Relaxed structures: TaWMo4

Films of TaWMo4 with (100) faces were cut to different thicknesses. Each has the bulk's composition, and bare surfaces. Indices refer to the conventional cell of the ordered crystal (Cmmm). On the tetragonal axes of the simpler crystal in which Ta and W aren't told apart, (100) is of the type {110}. The in-plane lattice was held at the bulk's, and all atoms relaxed.

TaWMo4 (Cmmm), relaxed in r2SCAN (VASP):
{"group": "Cmmm", "cell": {"a": 4.493, "b": 9.553, "c": 4.491}, "sites": [["Mo", "4i", 0, 0.3311, 0], ["Mo", "4j", 0, 0.1683, 0.5], ["Ta", "2a", 0, 0, 0], ["W", "2c", 0, 0.5, 0.5]]}

The (100) surface of TaWMo4 (Cmmm), 4.5 Å film, relaxed in r2SCAN (VASP):
12
Lattice="9.5528 0 0 0 4.4909 0 0 0 15.2319" pbc="T T F"
Ta 4.776 0 6.446
Mo 1.572 0 6.629
Mo 7.98 0 6.629
Mo 3.107 2.245 6.559
Mo 6.446 2.245 6.559
W 0 2.245 6.725
W 4.776 2.245 8.507
Mo 3.204 0 8.603
Mo 6.349 0 8.603
Mo 1.669 2.245 8.673
Mo 7.884 2.245 8.673
Ta 0 0 8.786

The (100) surface of TaWMo4 (Cmmm), 4.5 Å film, relaxed in PBEsol (VASP):
12
Lattice="9.4866 0 0 0 4.4583 0 0 0 15.2319" pbc="T T F"
Ta 4.743 0 6.454
Mo 1.564 0 6.634
Mo 7.922 0 6.634
Mo 3.091 2.229 6.569
Mo 6.396 2.229 6.569
W 0 2.229 6.716
W 4.743 2.229 8.516
Mo 3.179 0 8.598
Mo 6.308 0 8.598
Mo 1.653 2.229 8.663
Mo 7.834 2.229 8.663
Ta 0 0 8.778

The (100) surface of TaWMo4 (Cmmm), 6.7 Å film, relaxed in r2SCAN (VASP):
18
Lattice="9.5528 0 0 0 4.4909 0 0 0 17.4637" pbc="T T F"
Mo 1.587 0 6.535
Ta 4.776 0 6.497
Mo 7.966 0 6.535
W 0 2.245 6.604
Mo 3.15 2.245 6.572
Mo 6.403 2.245 6.572
Ta 0 0 8.732
Mo 3.174 0 8.732
Mo 6.378 0 8.732
Mo 1.616 2.245 8.732
W 4.776 2.245 8.732
Mo 7.937 2.245 8.732
Mo 1.587 0 10.929
Mo 7.966 0 10.929
W 0 2.245 10.86
Mo 3.15 2.245 10.892
Mo 6.403 2.245 10.892
Ta 4.776 0 10.966

The (100) surface of TaWMo4 (Cmmm), 6.7 Å film, relaxed in PBEsol (VASP):
18
Lattice="9.4866 0 0 0 4.4583 0 0 0 17.4637" pbc="T T F"
Ta 4.743 0 6.506
Mo 1.58 0 6.558
Mo 7.907 0 6.558
W 0 2.229 6.606
Mo 3.126 2.229 6.591
Mo 6.361 2.229 6.591
Ta 0 0 8.732
Mo 3.156 0 8.732
Mo 6.331 0 8.732
Mo 1.604 2.229 8.732
W 4.743 2.229 8.732
Mo 7.883 2.229 8.732
Mo 1.58 0 10.905
Mo 7.907 0 10.905
W 0 2.229 10.857
Mo 3.126 2.229 10.873
Mo 6.361 2.229 10.873
Ta 4.743 0 10.958

The (100) surface of TaWMo4 (Cmmm), 8.9 Å film, relaxed in r2SCAN (VASP):
24
Lattice="9.5528 0 0 0 4.4909 0 0 0 19.6956" pbc="T T F"
Ta 4.776 0 6.475
Mo 1.59 0 6.552
Mo 7.962 0 6.552
W 0 2.245 6.629
Mo 3.145 2.245 6.569
Mo 6.407 2.245 6.569
Mo 3.165 0 8.706
Mo 6.388 0 8.706
Mo 1.607 2.245 8.727
W 4.776 2.245 8.683
Mo 7.946 2.245 8.727
Ta 0 0 8.755
Ta 4.776 0 10.941
Mo 1.612 0 10.99
Mo 7.941 0 10.99
W 0 2.245 11.013
Mo 3.17 2.245 10.969
Mo 6.383 2.245 10.969
Mo 3.186 0 13.144
Mo 6.367 0 13.144
Mo 1.631 2.245 13.127
W 4.776 2.245 13.067
Mo 7.922 2.245 13.127
Ta 0 0 13.22

The (100) surface of TaWMo4 (Cmmm), 8.9 Å film, relaxed in PBEsol (VASP):
24
Lattice="9.4866 0 0 0 4.4583 0 0 0 19.6956" pbc="T T F"
Ta 4.743 0 6.492
Mo 1.579 0 6.575
Mo 7.908 0 6.575
W 0 2.229 6.638
Mo 3.121 2.229 6.595
Mo 6.365 2.229 6.595
Mo 3.146 0 8.713
Mo 6.341 0 8.713
Mo 1.594 2.229 8.737
W 4.743 2.229 8.695
Mo 7.892 2.229 8.737
Ta 0 0 8.76
Ta 4.743 0 10.936
Mo 1.598 0 10.983
Mo 7.889 0 10.983
W 0 2.229 11.001
Mo 3.149 2.229 10.959
Mo 6.338 2.229 10.959
Mo 3.164 0 13.121
Mo 6.322 0 13.121
Mo 1.622 2.229 13.101
W 4.743 2.229 13.058
Mo 7.865 2.229 13.101
Ta 0 0 13.204
